Relaxed structures from a DFT study of an O vacancy in a stack of amorphous HfO2 between TaN(001) electrodes with 4.8 more O per nm²

They can include metastable forms and reference structures, such as a clean host or a free molecule. Learned potentials proposed many of the starting structures, and made any amorphous part.

A periodic cell (Hf57N65O125Ta65), relaxed in r2SCAN:
312
Lattice="11.2093 0 0 0 11.2093 0 -0.2153 0.2225 28.7962" pbc="T T T"
Ta 10.738 0.138 0.032
Ta 7.091 6.272 0.047
Ta 3.615 1.14 0.059
N 5.801 1.336 0.066
Ta 7.856 1.913 0.09
Ta 1.027 2.774 0.132
Ta 5.493 3.6 0.094
Ta 1.94 9.767 0.09
N 4.114 10.169 0.125
N 8.332 10.798 0.114
N 3.243 3.244 0.19
Ta 9.694 4.282 0.151
N 0.566 4.892 0.248
N 5.008 5.734 0.179
N 9.241 6.594 0.246
N 6.807 8.358 0.207
N 11.01 9.226 0.199
N 2.303 7.632 0.273
N 2.823 5.433 1.572
N 0.174 7.051 2.042
N 6.174 10.4 2.03
Ta 1.587 0.53 2.084
Ta 10.236 2.374 2.097
Ta 7.58 3.929 2.074
N 4.535 7.991 2.121
N 8.942 8.766 2.103
N 3.681 1.273 2.155
N 10.555 0.123 2.344
Ta 5.875 1.356 2.328
N 8.091 1.757 2.272
Ta 3.157 3.471 2.324
N 5.387 3.578 2.321
N 7.026 6.088 2.271
N 2.014 9.531 2.303
Ta 4.042 10.248 2.276
Ta 8.284 10.778 2.277
N 1.133 2.765 2.404
N 9.77 4.492 2.448
Ta 0.824 5.005 2.374
Ta 4.811 5.752 2.402
Ta 9.183 6.655 2.391
Ta 2.39 7.353 2.384
Ta 6.772 8.326 2.366
Ta 11.107 9.185 2.396
N 1.597 0.641 4.292
Ta 3.723 0.908 4.279
N 10.066 2.205 4.321
N 7.494 4.007 4.34
Ta 0.317 7.087 4.325
Ta 6.305 10.626 4.349
Ta 7.873 1.795 4.432
Ta 4.499 7.797 4.352
Ta 8.739 8.636 4.413
N 8.537 10.865 4.429
N 3.144 3.089 4.527
Ta 5.231 3.728 4.514
Ta 2.835 5.351 4.55
Ta 7.241 6.267 4.455
Ta 1.814 9.707 4.507
Ta 10.696 0.133 4.608
N 5.718 1.575 4.594
Ta 0.999 2.692 4.65
N 0.637 4.908 4.604
N 9.455 6.535 4.56
N 6.554 8.433 4.625
N 10.859 9.146 4.627
N 4.093 10.001 4.555
Ta 9.703 4.388 4.696
N 5.057 5.816 4.714
N 2.39 7.578 4.684
N 3.526 0.96 6.515
N 6.223 10.624 6.535
Ta 1.396 0.694 6.601
N 7.899 1.793 6.598
Ta 10.1 2.433 6.619
Ta 7.732 4.004 6.593
N 4.46 7.946 6.637
N 8.803 8.765 6.646
Ta 8.351 10.784 6.611
Ta 3.366 3.135 6.739
N 5.554 3.718 6.67
N 7.121 6.203 6.668
Ta 9.27 6.762 6.721
N 0.236 7.008 6.659
N 1.992 9.761 6.685
Ta 5.618 1.535 6.809
Ta 0.589 4.791 6.763
N 2.75 5.356 6.769
Ta 6.577 8.406 6.842
Ta 11.053 9.235 6.824
N 10.442 0.211 6.885
N 1.11 2.776 6.944
Ta 2.333 7.598 6.928
Ta 4.168 10.114 6.895
Ta 4.941 5.799 7.004
N 9.747 4.616 7.056
N 1.556 0.593 8.744
Ta 8.019 2.136 8.745
N 10.085 2.336 8.74
N 8.36 10.833 8.72
Ta 3.767 1.023 8.845
N 7.592 4.141 8.787
N 9.264 6.809 8.844
Ta 6.294 10.361 8.793
N 3.119 3.083 8.876
Ta 5.287 3.695 8.906
Ta 7.171 6.217 8.891
N 5.946 1.49 8.978
N 0.645 4.947 8.972
Ta 2.849 5.209 9.018
Ta 0.354 7.269 9.007
Ta 4.45 7.852 8.994
N 6.834 8.325 9.037
Ta 1.955 9.602 8.96
N 10.883 9.213 9.057
N 4.091 10.02 9.121
Ta 10.352 11.164 9.082
N 2.43 7.392 9.183
N 4.975 5.786 9.314
Ta 9.809 4.519 9.362
Ta 0.813 2.456 9.485
Ta 8.793 8.758 9.726
O 11.111 0.907 10.634
O 7.97 2.231 10.741
O 6.199 10.579 10.796
O 4.037 0.935 10.947
O 5.194 3.531 10.88
O 7.201 5.898 10.873
O 9.363 10.311 10.932
O 10.692 3.429 10.959
O 2.686 4.936 10.968
O 9.856 5.599 11.031
O 2.205 9.798 11.024
O 4.646 7.905 11.103
O 1.792 2.33 11.175
Hf 6.09 1.383 11.32
O 8.418 8.116 11.478
Hf 5.301 5.951 11.564
Hf 4.274 10.015 11.602
Hf 0.696 5.165 11.901
Hf 3.454 3.092 12.2
Hf 0.855 0.868 12.423
Hf 8.951 2.635 12.487
Hf 8.658 6.279 12.514
Hf 1.386 8.576 12.519
O 0.176 10.183 12.711
O 7.575 1.153 12.845
Hf 9.333 9.582 12.806
O 7.947 4.318 12.943
O 5.225 2.36 13.013
O 4.356 4.886 13.027
O 6.531 6.613 13.09
O 10.32 7.836 13.126
O 5.298 10.956 13.057
O 1.869 4.056 13.242
O 1.574 6.604 13.188
O 2.594 1.322 13.342
O 10.617 1.835 13.348
O 3.209 9.187 13.286
O 10.537 5.286 13.467
O 7.72 8.944 14.13
Hf 6.057 1.073 14.276
O 9.428 10.809 14.435
Hf 3.036 5.182 14.545
O 4.28 6.962 14.63
O 8.608 2.64 14.675
O 8.516 6.241 14.791
Hf 11.094 6.737 14.798
Hf 6.317 7.558 14.819
O 1.205 8.582 14.771
Hf 7.499 4.319 14.975
O 3.375 3.187 15.124
O 0.704 0.403 15.155
Hf 3.292 8.533 15.347
Hf 2.577 1.183 15.351
Hf 10.018 1.388 15.416
O 4.501 0.687 15.582
O 5.2 9.207 15.685
O 7.097 0.165 15.771
O 6.172 3.025 15.844
O 1.677 6.223 15.774
O 10.062 8.335 15.843
Hf 8.361 9.775 15.923
O 6.34 5.877 16.058
O -0.052 2.837 16.241
Hf 0.404 9.801 16.161
O 2.565 10.282 16.467
O 3.767 5.121 16.735
O 10.582 5.736 16.713
O 7.406 8.076 16.65
O 8.435 4.337 16.84
O 9.925 10.822 16.837
Hf 4.366 3.203 16.934
Hf 8.658 6.477 16.892
Hf 5.514 10.759 17.044
O 2.705 1.983 17.217
O 3.537 7.64 17.238
O 9.006 1.811 17.462
Hf 10.416 3.886 17.656
O 5.459 1.578 17.834
Hf 2.127 6.19 17.813
Hf 5.282 6.38 17.845
O 0.886 8.849 17.882
O 7.25 10.187 17.917
O 0.829 0.46 18.128
Hf 7.273 2.752 18.055
O 1.281 4.316 18.361
O 5.761 4.262 18.36
O 9.472 7.594 18.38
O 7.371 6.29 18.631
Hf 10.084 0.433 18.749
Hf 2.331 10.274 18.713
O 4.481 10.602 18.8
Hf 1.724 2.28 18.94
O 10.903 2.43 19.148
O 3.757 5.896 19.142
O 5.641 8.062 19.106
Hf 7.678 8.521 19.075
O 3.677 3.071 19.208
O 8.548 3.707 19.33
O 1.023 6.764 19.492
O 9.389 9.846 19.464
Hf 10.914 8.385 19.581
Hf 4.734 1.315 19.822
O 6.82 1.644 19.789
O 2.699 0.795 19.958
O 0.743 10.093 20.1
O 2.942 8.983 20.152
O 10.342 5.015 20.324
O 9.2 1.177 20.425
Hf 4.545 4.491 20.376
Hf 8.238 5.426 20.392
O 8.486 7.395 20.75
Hf 4.861 9.07 20.783
O 7.066 9.479 20.943
Hf 10.049 2.947 20.991
Hf 1.119 5.406 21.061
O 6.365 4.921 21.213
Hf 7.508 0.376 21.281
O 1.013 3.212 21.278
O 5.336 11.282 21.351
O 4.891 2.731 21.493
O 3.114 5.016 21.649
O 10.911 8.412 21.718
O 4.824 7.415 21.829
Hf 1.709 9.527 21.873
O 8.604 4.168 22.114
O 1.927 7.22 22.119
Hf 8.641 8.612 22.38
O 3.616 9.921 22.397
O 8.948 10.626 22.414
O 0.878 11.24 22.612
O 7.23 1.697 22.708
O 10.4 1.929 22.676
Hf 6.328 3.515 22.837
O 0.146 5.37 22.776
Hf 3.739 6.431 23.147
O 9.37 6.891 23.178
Hf 4.461 0.295 23.311
Hf 1.084 2.363 23.295
Hf 0.322 7.373 23.511
Hf 10.392 11.13 23.723
O 2.835 1.373 23.895
O 4.832 4.736 23.865
Hf 9.444 4.905 23.852
O 7.427 8.43 24.012
O 1.506 9.022 24.025
O 6.25 10.848 24.009
O 10.069 9.068 24.201
O 5.295 2.147 24.334
O 2.131 3.8 24.341
O 4.562 7.937 24.533
O 7.577 3.493 24.551
O 10.768 3.564 24.648
O 2.159 6.608 24.616
O 9.059 1.017 24.81
O 0.503 1.133 24.984
Hf 7.119 1.341 25.05
O 8.095 5.844 25.002
O 3.792 10.43 25.013
O 10.696 6.273 25.094
Hf 8.961 7.667 25.327
Hf 6.062 9.288 25.307
Hf 3.931 3.431 25.382
Hf 2.864 8.424 25.512
Hf 0.987 4.901 25.691
Hf 2.271 0.387 25.755
Hf 10.066 2.267 26.305
Hf 7.381 4.514 26.409
O 7.838 8.967 26.522
O 6.341 11.183 26.517
O 2.87 4.731 26.591
O 3.382 1.727 26.669
O 7.822 2.26 26.789
O 5.396 3.819 26.772
O 9.407 4.347 26.838
O 1.919 9.862 26.795
O 0.644 3.215 26.907
O 10.311 0.352 26.962
O 6.8 6.418 26.975
O 1.027 6.511 27.099
O 3.507 7.251 27.088
O 10.031 8.019 27.062
O 5.072 9.121 27.088
Ta 2.614 5.842 28.289
Ta 8.689 8.931 28.375
Ta 5.992 10.593 28.357
N 1.351 0.931 28.563
N 7.348 4.33 28.637
Ta -0.046 7.29 28.605
N 9.82 2.4 28.653
Ta 4.347 8.126 28.703

A periodic cell (Hf57N65O125Ta65), relaxed in r2SCAN:
312
Lattice="11.2093 0 0 0 11.2093 0 -0.2153 0.2225 28.7962" pbc="T T T"
Ta 10.728 0.123 0.022
N 5.783 1.29 0.049
Ta 7.045 6.263 0.042
Ta 3.602 1.107 0.06
Ta 7.839 1.882 0.08
Ta 1.007 2.754 0.133
Ta 5.472 3.542 0.086
Ta 9.668 4.247 0.147
Ta 1.899 9.729 0.093
N 4.102 10.134 0.135
N 8.305 10.767 0.106
N 3.219 3.206 0.194
N 0.539 4.872 0.249
N 4.973 5.687 0.17
N 6.785 8.344 0.202
N 10.974 9.208 0.173
N 9.21 6.565 0.254
N 2.281 7.597 0.266
N 2.777 5.388 1.571
Ta 1.556 0.492 2.092
Ta 10.233 2.316 2.096
Ta 7.558 3.873 2.071
N 0.151 7.045 2.053
N 4.518 7.951 2.108
N 8.92 8.739 2.101
N 6.165 10.352 2.064
N 3.653 1.227 2.154
N 6.993 6.029 2.236
N 10.53 0.079 2.345
Ta 5.853 1.314 2.322
N 8.074 1.716 2.263
Ta 3.117 3.437 2.328
N 5.351 3.543 2.313
N 2.013 9.494 2.304
Ta 4.038 10.203 2.275
Ta 8.256 10.754 2.261
N 1.109 2.723 2.427
N 9.74 4.455 2.417
Ta 0.755 4.962 2.383
Ta 4.778 5.71 2.389
Ta 9.145 6.624 2.392
Ta 2.378 7.305 2.375
Ta 6.754 8.266 2.362
Ta 11.101 9.184 2.358
N 1.569 0.595 4.3
Ta 3.714 0.861 4.282
N 10.069 2.178 4.323
N 7.465 3.958 4.306
Ta 0.355 6.93 4.319
Ta 4.535 7.766 4.332
Ta 7.881 1.782 4.421
Ta 7.232 6.21 4.407
Ta 8.743 8.626 4.403
Ta 6.295 10.584 4.384
N 8.524 10.846 4.387
N 3.131 3.049 4.527
Ta 5.222 3.673 4.518
Ta 2.816 5.303 4.531
N 10.892 9.032 4.515
Ta 1.798 9.676 4.505
Ta 10.658 0.078 4.627
N 5.72 1.536 4.581
N 9.437 6.529 4.598
N 2.421 7.548 4.629
N 6.587 8.382 4.648
N 4.093 9.957 4.566
Ta 1.003 2.647 4.701
Ta 9.697 4.36 4.656
N 5.046 5.768 4.69
N 0.667 4.84 4.791
N 3.532 0.927 6.507
Ta 7.763 3.962 6.537
Ta 1.405 0.682 6.592
N 7.889 1.746 6.572
Ta 10.095 2.41 6.625
N 5.572 3.638 6.646
N 7.153 6.149 6.624
N 0.254 7.107 6.641
N 4.497 7.889 6.624
N 1.941 9.735 6.635
N 6.277 10.547 6.573
Ta 8.487 10.787 6.578
Ta 3.366 3.103 6.735
N 8.809 8.722 6.662
Ta 10.986 9.29 6.676
Ta 5.631 1.457 6.792
N 2.855 5.313 6.769
Ta 9.304 6.711 6.759
N 9.822 4.577 6.921
Ta 2.389 7.561 6.864
Ta 6.593 8.348 6.88
Ta 4.099 10.058 6.867
N 10.511 0.242 6.993
N 1.095 2.809 7.024
Ta 5 5.73 6.952
Ta 0.699 4.988 7.08
Ta 8.081 2.045 8.713
N 7.616 4.07 8.716
N 8.417 10.871 8.701
N 1.593 0.494 8.778
Ta 3.809 0.907 8.816
N 10.134 2.414 8.788
Ta 6.336 10.376 8.813
N 3.205 3.054 8.868
Ta 5.347 3.659 8.851
Ta 7.183 6.167 8.856
N 10.959 9.132 8.875
Ta 2.059 9.519 8.86
N 5.966 1.469 8.956
Ta 2.779 5.294 9.045
N 9.322 6.706 9.004
Ta 0.311 6.956 8.994
N 2.539 7.386 9.047
Ta 4.701 7.838 8.96
Ta 9.89 4.599 9.107
N 6.974 8.345 9.083
N 4.177 9.932 9.129
Ta 10.487 11.172 9.127
N 4.986 5.741 9.223
Ta 0.97 2.422 9.275
N 0.76 4.722 9.407
Ta 8.907 8.723 9.681
O 11.081 1.077 10.643
O 7.975 2.166 10.7
O 7.193 5.82 10.848
O 6.232 10.596 10.789
O 3.989 0.878 10.922
O 5.234 3.512 10.869
O 2.221 9.585 10.935
O 9.487 10.248 10.878
O 2.967 5.124 11.047
O 0.588 7.102 11.049
O 4.729 7.866 11.067
O 1.627 2.653 11.156
O 9.741 4.474 11.182
Hf 6.055 1.398 11.274
Hf 5.252 5.874 11.546
O 8.667 7.98 11.452
Hf 4.247 9.918 11.552
Hf 0.833 5.22 11.896
Hf 3.463 3.146 12.191
Hf 0.79 1.029 12.435
Hf 8.816 2.755 12.466
Hf 8.567 6.12 12.456
Hf 1.339 8.554 12.499
O 0.264 10.321 12.65
O 7.497 1.222 12.833
Hf 9.403 9.607 12.803
O 5.138 2.269 13.001
O 7.679 4.321 12.995
O 6.519 6.686 13.018
O 5.278 10.798 13.049
O 4.451 4.839 13.122
O 10.528 8.058 13.236
O 2.553 1.442 13.308
O 10.541 2.028 13.289
O 1.917 4.123 13.257
O 10.51 5.497 13.318
O 1.671 6.597 13.312
O 3.195 9.179 13.252
O 7.758 9.001 14.082
Hf 5.978 0.934 14.208
O 9.431 10.894 14.376
Hf 3.063 5.262 14.581
O 4.302 7.02 14.633
O 8.578 2.732 14.678
O 8.448 6.276 14.719
Hf -0.074 6.818 14.816
Hf 6.347 7.604 14.768
O 1.251 8.634 14.834
Hf 7.401 4.346 15.039
O 0.683 0.5 15.122
O 3.334 3.243 15.189
Hf 2.558 1.276 15.343
Hf 3.324 8.618 15.327
Hf 9.976 1.471 15.392
O 4.466 0.727 15.583
O 5.231 9.279 15.668
O 7.09 0.222 15.755
O 1.667 6.236 15.832
O 10.071 8.4 15.85
Hf 8.369 9.836 15.883
O 6.138 3.101 15.975
O 6.33 5.955 16.068
O -0.083 2.899 16.232
Hf 0.426 9.878 16.174
O 2.553 10.347 16.478
O 7.423 8.145 16.607
O 10.545 5.777 16.653
O 3.782 5.189 16.757
O 9.913 10.898 16.788
O 8.412 4.402 16.861
Hf 8.643 6.535 16.862
Hf 4.312 3.253 16.999
Hf 5.516 10.813 17.062
O 2.66 2 17.245
O 3.544 7.708 17.232
O 8.965 1.868 17.436
Hf 10.401 3.952 17.651
Hf 2.139 6.266 17.84
O 5.419 1.614 17.856
Hf 5.277 6.444 17.851
O 0.883 8.884 17.886
O 7.257 10.24 17.907
Hf 7.235 2.801 18.055
O 0.788 0.472 18.158
O 5.737 4.319 18.419
O 1.267 4.371 18.378
O 9.471 7.623 18.36
O 7.368 6.348 18.619
Hf 10.031 0.497 18.707
Hf 2.328 10.3 18.727
O 4.477 10.633 18.809
Hf 1.691 2.314 18.974
O 10.866 2.474 19.122
O 5.649 8.117 19.096
Hf 7.687 8.566 19.062
O 3.648 3.114 19.221
O 3.756 5.964 19.162
O 8.519 3.741 19.336
O 9.396 9.892 19.433
O 1.007 6.805 19.505
Hf 10.9 8.421 19.584
Hf 4.716 1.347 19.841
O 6.807 1.655 19.784
O 2.684 0.824 19.968
O 2.961 8.997 20.15
O 0.769 10.083 20.126
O 10.331 5.037 20.307
O 9.187 1.205 20.418
Hf 4.553 4.537 20.373
Hf 8.232 5.46 20.386
O 8.511 7.435 20.729
Hf 4.867 9.086 20.791
O 7.07 9.503 20.939
Hf 10.033 2.97 20.985
Hf 1.111 5.416 21.042
O 1.009 3.211 21.242
O 6.368 4.961 21.231
Hf 7.5 0.396 21.277
O 5.325 11.305 21.363
O 4.897 2.768 21.483
O 3.1 5.03 21.646
O 10.898 8.432 21.729
O 4.822 7.418 21.823
Hf 1.718 9.518 21.878
O 8.602 4.185 22.108
O 1.92 7.236 22.116
Hf 8.644 8.625 22.379
O 3.623 9.915 22.407
O 8.95 10.639 22.404
O 0.892 11.247 22.622
O 7.229 1.71 22.708
O 10.401 1.938 22.662
Hf 6.325 3.533 22.834
O 0.141 5.369 22.758
Hf 3.735 6.431 23.145
O 9.361 6.892 23.173
Hf 4.454 0.29 23.326
Hf 1.082 2.357 23.283
Hf 0.318 7.372 23.505
Hf 10.393 11.13 23.715
O 2.84 1.387 23.912
O 4.825 4.733 23.864
Hf 9.435 4.906 23.853
O 7.425 8.43 24.008
O 1.498 9.018 24.035
O 6.246 10.842 24.006
O 10.062 9.073 24.203
O 5.296 2.143 24.326
O 2.122 3.799 24.326
O 7.577 3.496 24.547
O 4.558 7.934 24.529
O 10.758 3.564 24.646
O 2.156 6.602 24.611
O 9.058 1.016 24.798
O 0.497 1.141 24.975
Hf 7.118 1.338 25.035
O 8.092 5.845 25.013
O 3.778 10.425 25.017
O 10.695 6.267 25.083
Hf 8.961 7.663 25.323
Hf 6.059 9.275 25.301
Hf 3.916 3.404 25.37
Hf 2.861 8.415 25.517
Hf 0.982 4.889 25.684
Hf 2.251 0.373 25.759
Hf 10.057 2.259 26.298
Hf 7.36 4.503 26.41
O 7.83 8.941 26.529
O 6.338 11.165 26.505
O 2.864 4.704 26.588
O 3.367 1.705 26.672
O 7.811 2.245 26.78
O 5.383 3.781 26.763
O 9.387 4.336 26.842
O 1.906 9.846 26.797
O 10.313 0.346 26.948
O 0.63 3.206 26.911
O 6.75 6.39 26.972
O 1.021 6.476 27.097
O 3.496 7.231 27.085
O 10.017 7.965 27.07
O 5.055 9.11 27.077
Ta 2.607 5.81 28.287
Ta 5.977 10.581 28.335
Ta 8.682 8.892 28.38
N 1.342 0.907 28.569
N 9.798 2.377 28.647
N 7.322 4.311 28.639
Ta -0.053 7.24 28.616
Ta 4.339 8.101 28.698

A periodic cell (Hf57N65O125Ta65), relaxed in r2SCAN:
312
Lattice="11.2093 0 0 0 11.2093 0 -0.2153 0.2225 28.7962" pbc="T T T"
Ta 10.722 0.138 0.028
Ta 7.04 6.271 0.029
Ta 3.587 1.125 0.066
N 5.782 1.325 0.075
Ta 7.843 1.914 0.085
Ta 0.997 2.776 0.137
Ta 5.472 3.586 0.096
Ta 9.668 4.273 0.147
Ta 1.915 9.768 0.088
N 4.095 10.157 0.144
N 8.303 10.79 0.11
N 3.213 3.233 0.201
N 4.97 5.723 0.187
N 9.201 6.582 0.239
N 6.771 8.358 0.205
N 10.985 9.227 0.192
N 0.532 4.887 0.252
N 2.279 7.628 0.279
N 2.779 5.425 1.591
N 6.139 10.399 2.048
Ta 1.546 0.504 2.098
Ta 10.203 2.359 2.1
Ta 7.536 3.922 2.073
N 0.137 7.059 2.065
N 4.509 7.981 2.143
N 8.919 8.751 2.089
N 3.652 1.249 2.158
N 10.522 0.1 2.347
Ta 5.857 1.344 2.342
N 8.06 1.74 2.26
Ta 3.119 3.456 2.332
N 5.347 3.564 2.31
N 6.989 6.088 2.26
N 1.987 9.522 2.339
Ta 4.013 10.228 2.294
Ta 8.243 10.761 2.262
N 1.095 2.748 2.421
N 9.727 4.477 2.444
Ta 0.772 4.999 2.383
Ta 4.772 5.743 2.409
Ta 9.134 6.64 2.378
Ta 2.364 7.359 2.39
Ta 6.734 8.332 2.364
Ta 11.095 9.193 2.383
N 1.549 0.602 4.318
Ta 3.689 0.894 4.289
N 10.043 2.216 4.335
N 7.455 4.007 4.329
Ta 0.356 7.003 4.325
Ta 7.847 1.813 4.424
Ta 4.448 7.8 4.386
Ta 8.689 8.608 4.397
Ta 6.259 10.618 4.379
N 8.49 10.85 4.397
N 3.104 3.08 4.538
Ta 5.188 3.717 4.493
Ta 2.798 5.358 4.549
Ta 7.209 6.255 4.463
N 9.457 6.537 4.512
N 10.85 9.079 4.511
Ta 10.626 0.123 4.626
N 5.686 1.575 4.593
N 0.609 4.837 4.595
N 6.514 8.42 4.631
Ta 1.792 9.683 4.556
N 4.055 9.994 4.608
Ta 0.981 2.644 4.695
Ta 9.663 4.399 4.688
N 5.026 5.81 4.703
N 2.37 7.571 4.748
N 3.502 0.97 6.535
Ta 1.395 0.619 6.634
N 7.865 1.806 6.582
Ta 10.064 2.461 6.63
N 5.54 3.654 6.631
Ta 7.705 4.013 6.581
N 8.733 8.746 6.619
Ta 10.901 9.348 6.637
N 6.232 10.593 6.559
Ta 8.435 10.821 6.583
Ta 3.324 3.175 6.739
Ta 0.549 4.797 6.731
N 2.697 5.317 6.745
N 7.056 6.201 6.656
Ta 9.213 6.724 6.651
N 4.406 7.91 6.653
Ta 5.604 1.482 6.801
N 0.186 7.055 6.756
Ta 6.505 8.402 6.873
N 1.881 9.656 6.87
Ta 4.082 10.093 6.904
N 10.448 0.296 6.95
N 1.082 2.736 6.988
Ta 4.89 5.744 6.973
N 9.714 4.62 7.053
Ta 2.324 7.492 7.117
Ta 8.017 2.116 8.74
N 8.322 10.897 8.698
N 1.576 0.551 8.782
N 10.082 2.432 8.767
N 7.576 4.139 8.761
N 9.177 6.761 8.784
N 10.775 9.219 8.793
Ta 6.237 10.426 8.817
Ta 3.779 0.968 8.851
N 3.135 3.097 8.852
Ta 5.307 3.731 8.868
Ta 7.101 6.219 8.853
N 5.934 1.54 8.96
N 0.642 4.817 9.008
Ta 2.809 5.227 9.027
Ta 4.596 7.966 8.962
Ta 0.127 7.158 9.124
N 6.877 8.389 9.052
Ta 10.35 11.234 9.104
Ta 1.837 9.504 9.213
N 3.998 10.021 9.2
Ta 0.887 2.433 9.289
N 4.924 5.852 9.293
Ta 9.826 4.645 9.4
Ta 8.786 8.836 9.665
N 1.218 8.056 10.507
O 11.079 1.073 10.605
O 7.943 2.192 10.725
O 7.315 5.88 10.838
O 6.173 10.653 10.8
O 4.008 1.15 10.936
O 5.233 3.644 10.864
O 10.421 6.11 10.869
O 9.436 10.348 10.877
O 2.693 5.098 10.971
O 4.697 7.956 11.095
O 1.544 2.739 11.153
O 10.115 3.762 11.16
Hf 6.079 1.448 11.331
O 2.204 10.344 11.271
O 8.463 8.152 11.424
Hf 5.371 5.987 11.554
Hf 4.27 10.052 11.647
Hf 0.752 4.956 11.975
Hf 3.489 3.148 12.12
Hf 0.94 0.789 12.279
Hf 8.95 2.643 12.489
Hf 8.764 6.297 12.463
Hf 1.412 8.638 12.493
Hf 9.323 9.609 12.786
O 0.123 10.203 12.754
O 7.534 1.154 12.851
O 7.951 4.361 12.949
O 5.219 2.429 13.006
O 4.392 4.924 12.991
O 6.613 6.682 13.033
O 1.457 6.621 13.087
O 10.268 7.852 13.14
O 5.245 11.044 13.058
O 2.572 1.438 13.268
O 10.653 1.783 13.272
O 1.958 4.075 13.334
O 3.269 9.122 13.273
O 10.51 5.27 13.431
O 7.733 8.981 14.123
Hf 6.065 1.15 14.292
O 9.408 10.839 14.412
Hf 3.159 5.174 14.6
O 4.351 6.949 14.627
O 8.663 2.658 14.663
Hf -0.068 6.754 14.747
O 8.537 6.275 14.756
Hf 6.378 7.561 14.802
O 1.238 8.582 14.774
Hf 7.55 4.338 14.969
O 3.459 3.186 15.146
O 0.77 0.381 15.152
Hf 2.604 1.239 15.294
Hf 10.096 1.379 15.323
Hf 3.319 8.504 15.347
O 4.497 0.682 15.565
O 1.762 6.254 15.725
O 5.235 9.19 15.671
O 7.084 0.168 15.753
O 6.212 3.022 15.826
O 10.099 8.338 15.844
Hf 8.381 9.805 15.914
O 6.384 5.875 16.044
O 0.026 2.828 16.182
Hf 0.453 9.791 16.176
O 2.616 10.235 16.49
O 7.46 8.083 16.647
O 3.819 5.112 16.736
O 10.651 5.735 16.651
O 8.497 4.358 16.831
O 9.966 10.839 16.796
Hf 8.73 6.496 16.869
Hf 4.407 3.183 16.962
Hf 5.519 10.744 17.019
O 2.729 1.963 17.199
O 3.593 7.621 17.236
O 9.051 1.835 17.436
Hf 10.48 3.872 17.583
O 5.499 1.568 17.824
Hf 2.164 6.195 17.805
Hf 5.332 6.373 17.838
O 0.932 8.819 17.889
O 7.27 10.195 17.898
O 0.855 0.439 18.132
Hf 7.321 2.751 18.055
O 1.32 4.308 18.308
O 5.802 4.254 18.354
O 9.525 7.562 18.388
O 7.413 6.292 18.61
Hf 10.103 0.45 18.709
Hf 2.373 10.258 18.714
O 4.518 10.597 18.801
Hf 1.755 2.268 18.92
O 10.935 2.444 19.12
O 3.79 5.889 19.131
O 5.684 8.054 19.105
Hf 7.718 8.521 19.05
O 3.709 3.065 19.19
O 8.567 3.701 19.343
O 9.437 9.843 19.412
O 1.061 6.746 19.492
Hf 10.953 8.379 19.585
Hf 4.767 1.305 19.814
O 6.849 1.645 19.783
O 2.731 0.794 19.948
O 0.795 10.068 20.109
O 2.99 8.967 20.15
O 10.363 5.025 20.343
O 9.232 1.173 20.403
Hf 4.566 4.489 20.373
Hf 8.263 5.431 20.382
O 8.503 7.403 20.741
Hf 4.902 9.063 20.779
O 7.105 9.492 20.922
Hf 10.072 2.953 20.97
Hf 1.136 5.408 21.074
O 6.383 4.923 21.206
Hf 7.538 0.381 21.271
O 1.034 3.219 21.27
O 5.366 11.281 21.348
O 4.91 2.727 21.487
O 3.137 5.02 21.646
O 10.929 8.404 21.719
O 4.855 7.415 21.838
Hf 1.745 9.517 21.876
O 8.619 4.169 22.113
O 1.95 7.226 22.127
Hf 8.659 8.614 22.372
O 3.648 9.921 22.394
O 8.975 10.627 22.401
O 0.903 11.234 22.613
O 7.246 1.696 22.705
O 10.42 1.93 22.659
Hf 6.348 3.515 22.828
O 0.169 5.375 22.792
Hf 3.761 6.433 23.151
O 9.38 6.893 23.177
Hf 4.482 0.3 23.303
Hf 1.099 2.365 23.286
Hf 0.338 7.377 23.517
Hf 10.411 11.135 23.713
O 2.855 1.383 23.888
O 4.845 4.733 23.866
Hf 9.447 4.911 23.853
O 7.443 8.44 24.005
O 1.527 9.024 24.033
O 6.263 10.845 24.011
O 10.088 9.073 24.2
O 5.31 2.147 24.333
O 2.137 3.802 24.338
O 7.589 3.501 24.546
O 4.576 7.933 24.538
O 10.768 3.568 24.648
O 2.174 6.61 24.624
O 9.07 1.021 24.8
O 0.515 1.141 24.975
Hf 7.129 1.337 25.042
O 8.105 5.856 25.019
O 3.803 10.433 25.003
O 10.704 6.28 25.097
Hf 8.976 7.676 25.322
Hf 6.07 9.283 25.307
Hf 3.933 3.424 25.378
Hf 2.881 8.428 25.518
Hf 2.279 0.383 25.737
Hf 0.994 4.902 25.687
Hf 10.064 2.272 26.298
Hf 7.367 4.513 26.404
O 7.828 8.943 26.528
O 6.341 11.176 26.515
O 2.87 4.721 26.597
O 3.371 1.719 26.674
O 7.812 2.258 26.783
O 5.387 3.805 26.771
O 9.39 4.343 26.843
O 1.918 9.872 26.796
O 0.634 3.221 26.913
O 10.313 0.361 26.956
O 6.734 6.402 26.964
O 1.02 6.494 27.109
O 3.49 7.245 27.097
O 10.027 8.004 27.071
O 5.04 9.127 27.079
Ta 2.6 5.827 28.301
Ta 5.976 10.595 28.347
Ta 8.679 8.909 28.387
N 1.329 0.937 28.583
N 7.325 4.332 28.635
Ta -0.057 7.27 28.617
N 9.801 2.396 28.651
Ta 4.32 8.127 28.702
